Relaxed structures: InAs/In0.125Al0.875As0.4375Sb0.5625 on InP(001)

Each layer is strained to the substrate's lattice, and an alloy is one quasirandom cell.

A superlattice of the two layers (Al20As35In28Sb13), relaxed in r2SCAN:
96
Lattice="8.3226 0 0 0 8.3226 0 0 0 37.1814" pbc="T T T"
In 4.185 0.031 0.754
In 8.32 0.085 0.813
In 0.027 4.066 0.799
In 4.158 4.126 0.782
As 2.106 0.016 2.347
As 6.235 0.033 2.375
As 2.097 4.137 2.377
As 6.248 4.122 2.355
In 2.084 6.247 3.919
In 6.252 6.232 3.906
In 2.103 2.068 3.962
In 6.231 2.084 3.979
As 0.01 2.079 5.522
As 0.002 6.241 5.499
As 4.17 6.239 5.497
As 4.162 2.08 5.556
In 0.005 4.165 7.09
In 4.162 4.176 7.104
In 0.003 8.316 7.088
In 4.164 8.305 7.101
As 2.078 4.165 8.677
As 6.248 4.164 8.674
As 2.077 8.318 8.673
As 6.249 8.319 8.669
In 6.247 2.077 10.247
In 6.246 6.245 10.249
In 2.075 2.08 10.251
In 2.074 6.243 10.254
As 4.163 2.073 11.82
As 8.319 2.082 11.841
As 8.319 6.243 11.832
As 4.161 6.254 11.817
In 4.152 0 13.411
In 4.169 4.166 13.377
In 8.307 4.17 13.416
In 0 8.317 13.415
As 2.096 4.173 14.95
As 6.217 4.184 14.99
As 2.077 8.318 15.001
As 6.235 8.307 14.987
In 2.08 2.108 16.535
In 6.224 2.08 16.532
In 2.102 6.221 16.563
In 6.205 6.252 16.6
As 4.154 2.073 18.14
As 8.31 2.169 18.096
As 0.009 6.168 18.129
As 4.133 6.262 18.233
Al 4.168 4.127 19.509
Al 8.293 4.156 19.521
In 0.063 0.019 19.606
Al 4.081 0.049 19.558
As 2.194 0.131 21.108
Sb 2.078 4.052 21.078
Sb 6.131 0.015 21.19
Sb 6.222 4.141 21.167
In 2.169 6.338 22.621
Al 2.103 1.981 22.713
Al 6.126 6.249 22.741
Al 6.234 2.062 22.805
As 0.026 2 24.137
As 4.145 2.035 24.153
As 4.217 6.289 24.251
Sb 8.261 6.279 24.259
Al 4.16 4.142 25.459
Al 4.17 0.027 25.646
Al 0.008 3.999 25.574
Al 8.317 0.124 25.762
As 2.121 0.05 27.082
As 6.202 0.058 27.091
Sb 2.131 4.125 27.096
Sb 6.197 4.117 27.109
Al 2.105 6.357 28.504
Al 6.215 6.372 28.522
Al 2.203 1.978 28.625
Al 6.106 1.962 28.639
As 4.152 2.001 30.132
Sb 8.316 2.089 30.061
Sb 0.009 6.242 30.074
Sb 4.147 6.3 30.165
Al 4.174 4.019 31.54
Al 4.088 0.128 31.73
Al 8.292 4.154 31.657
In 0.076 0.016 31.871
Sb 2.11 4.032 33.158
Sb 6.193 4.113 33.249
As 2.23 0.15 33.321
Sb 6.112 0.03 33.402
In 2.232 6.293 34.744
Al 2.111 2.03 34.887
Al 6.091 6.195 34.866
Al 6.244 2.107 34.982
As 0.04 2.069 36.272
As 4.152 2.094 36.305
Sb 8.271 6.243 36.303
As 4.231 6.225 36.414
